Relaxed structures: In0.125Ga0.875As0.6875P0.3125/In0.3125Al0.0625Ga0.625As on GaAs(001)

Each layer is strained to the substrate's lattice, and an alloy is one quasirandom cell.

A superlattice of the two layers (Al2As42Ga34In12P6), relaxed in r2SCAN:
96
Lattice="7.9917 0 0 0 7.9917 0 0 0 34.6326" pbc="T T T"
Ga 7.987 4.055 0.713
In 7.977 7.93 0.73
Ga 4.005 7.957 0.743
Ga 3.999 4.03 0.772
As 1.98 4.028 2.154
As 6.01 4.023 2.173
As 2.079 7.968 2.211
As 5.908 7.977 2.256
Ga 1.963 2.004 3.551
Ga 6.024 2.02 3.61
Ga 2.009 5.993 3.603
Ga 5.98 5.982 3.629
P 0.029 1.991 4.93
As 3.962 2.006 4.955
As 0.01 6.007 4.996
As 3.982 5.995 5.021
Ga 0.018 0.069 6.348
Ga 0.064 3.932 6.306
Ga 3.972 0.025 6.399
Ga 3.927 3.981 6.357
P 6.006 0.095 7.646
As 5.993 3.906 7.621
P 1.979 0.001 7.731
P 1.995 3.99 7.708
Ga 2.005 2.007 9.026
Ga 5.977 1.97 9.057
Ga 1.968 5.976 9.061
In 6.02 6.021 9.099
As 0.005 2.082 10.402
As 3.982 1.982 10.476
P 0.11 5.892 10.494
As 3.891 6.011 10.581
Ga 0.028 4.006 11.895
Ga 3.981 3.961 11.911
In 0.032 7.97 11.885
Ga 3.959 0.038 11.968
As 2.009 3.958 13.347
As 5.994 3.983 13.3
As 5.934 0.019 13.39
As 2.054 0.037 13.46
Ga 2.024 5.968 14.735
Ga 5.971 5.976 14.717
Ga 6.03 2.022 14.794
Ga 1.966 2.027 14.853
As 7.988 5.918 16.077
As 4.003 6.054 16.142
As 4.013 1.923 16.212
P 7.98 2.09 16.169
In 7.987 0.01 17.62
Ga 7.986 4.003 17.566
In 4.006 4.018 17.714
Al 4.003 7.948 17.661
As 1.854 4.077 19.123
As 6.143 4.079 19.139
As 2.083 7.895 19.151
As 5.911 7.893 19.163
Ga 1.959 5.971 20.639
In 1.964 2.005 20.651
In 6.03 2.005 20.659
Ga 6.036 5.972 20.65
As 3.995 5.884 22.01
As 0.004 6.006 22.137
As 3.995 2.103 22.207
As 0.004 1.983 22.317
Ga 0.002 4.032 23.625
Ga 3.996 4.043 23.609
In 3.996 7.941 23.605
Ga 0.002 7.951 23.631
As 2.011 4.019 25.037
As 5.982 4.019 25.036
As 1.899 7.98 25.12
As 6.095 7.98 25.119
Ga 1.978 2.02 26.477
Ga 6.016 2.02 26.477
Ga 1.979 5.981 26.482
Ga 6.015 5.981 26.482
As 3.996 6.096 27.83
As 3.996 1.891 27.865
As 0.002 2.111 27.927
As 0.001 5.897 27.887
In 3.994 4.014 29.337
Ga 0.002 4.036 29.424
In 0.002 7.974 29.417
Al 3.995 7.959 29.384
As 1.94 4.08 30.885
As 6.052 4.079 30.876
As 2.109 7.898 30.916
As 5.884 7.898 30.911
In 2.025 2.009 32.417
In 5.967 2.011 32.407
Ga 2.031 5.97 32.403
Ga 5.96 5.968 32.393
As 7.986 5.916 33.758
As 4.002 5.973 33.892
As 7.987 2.081 33.973
As 4 2.009 34.07
